Relaxed point defects in Al3V3O8 (R-3m)

Each is one defect in a periodic cell, named by the atoms that it adds and removes. Nearby atoms may have rearranged, and its site needn't be the most stable one. Unless it was free, the lattice is the bulk crystal's, which may come from another functional.

One O vacancy (Al18O47V18, net moment 0.1 μB), relaxed in r2SCAN:
83
Lattice="8.4405 -4.8731 0.0424 0.0321 9.8019 -0.0212 2.8498 -1.6453 9.8846" pbc="T T T"
V 7.017 -2.484 0.037
V 2.821 0.062 0.015
V 1.434 2.42 0.005
V 7.094 2.477 0.026
V 5.692 4.967 0.016
V 1.389 7.328 -0.006
O 5.64 -3.257 1.317
O 1.482 -0.856 1.315
O 7.124 -0.843 1.309
O 2.841 1.636 1.297
O 5.656 1.716 1.348
O 8.477 1.651 1.319
O 1.374 4.046 1.327
O 4.324 4.053 1.288
O 2.848 6.605 1.33
O 8.457 -3.195 1.411
O 4.177 -0.84 1.351
O 7.028 4.076 1.39
Al 5.647 0.016 1.896
Al 2.842 4.904 1.875
Al 8.458 -4.883 2.104
Al 2.828 -1.633 2.472
Al 8.466 -1.614 2.495
Al 5.663 3.277 2.474
Al 5.647 -3.26 3.081
Al 2.845 1.631 3.061
Al 8.483 1.649 3.082
O 7.115 -2.405 3.626
O 2.831 -0.07 3.609
O 8.472 -0.052 3.623
O 1.37 2.49 3.638
O 4.313 2.491 3.602
O 5.672 4.842 3.605
O 2.842 4.903 3.641
O 1.508 7.386 3.587
O 4.167 -2.406 3.661
O 5.648 0.016 3.663
O 7.001 2.497 3.659
V 9.729 -5.617 4.896
V 8.466 -3.326 4.937
V 4.281 -0.778 4.944
V 1.472 4.103 4.929
V 4.242 4.102 4.941
V 7.145 4.133 4.916
V 2.846 6.483 4.923
V 7.041 -0.796 4.963
V 5.655 1.602 4.95
O 2.822 -1.629 6.109
O 8.506 -1.653 6.176
O 5.717 3.262 6.155
O 7.105 -4.102 6.292
O 9.822 -4.1 6.323
O 5.653 -1.567 6.319
O 4.304 0.789 6.282
O 7.021 0.792 6.322
O 9.941 0.807 6.303
O 2.857 3.326 6.301
O 8.493 3.346 6.302
O 4.216 5.69 6.298
Al 5.638 -3.255 6.911
Al 2.826 1.636 6.887
Al 8.469 1.663 6.909
Al 8.466 -4.888 7.425
Al 5.663 0.002 7.421
Al 2.862 4.897 7.399
Al 2.857 -1.65 7.9
Al 5.704 3.256 7.933
Al 8.505 -1.639 7.954
O 8.484 -3.327 8.547
O 4.306 -0.792 8.51
O 9.949 -0.763 8.549
O 5.667 1.567 8.528
O 4.228 4.113 8.537
O 7.156 4.118 8.525
O 2.871 6.469 8.489
O 9.829 -5.675 8.566
O 7.025 -0.789 8.559
O 5.63 -3.25 8.694
O 2.826 1.639 8.669
O 8.466 1.662 8.69
V 7.101 -4.1 9.903
V 7.05 0.776 9.893
V 2.885 3.308 9.872
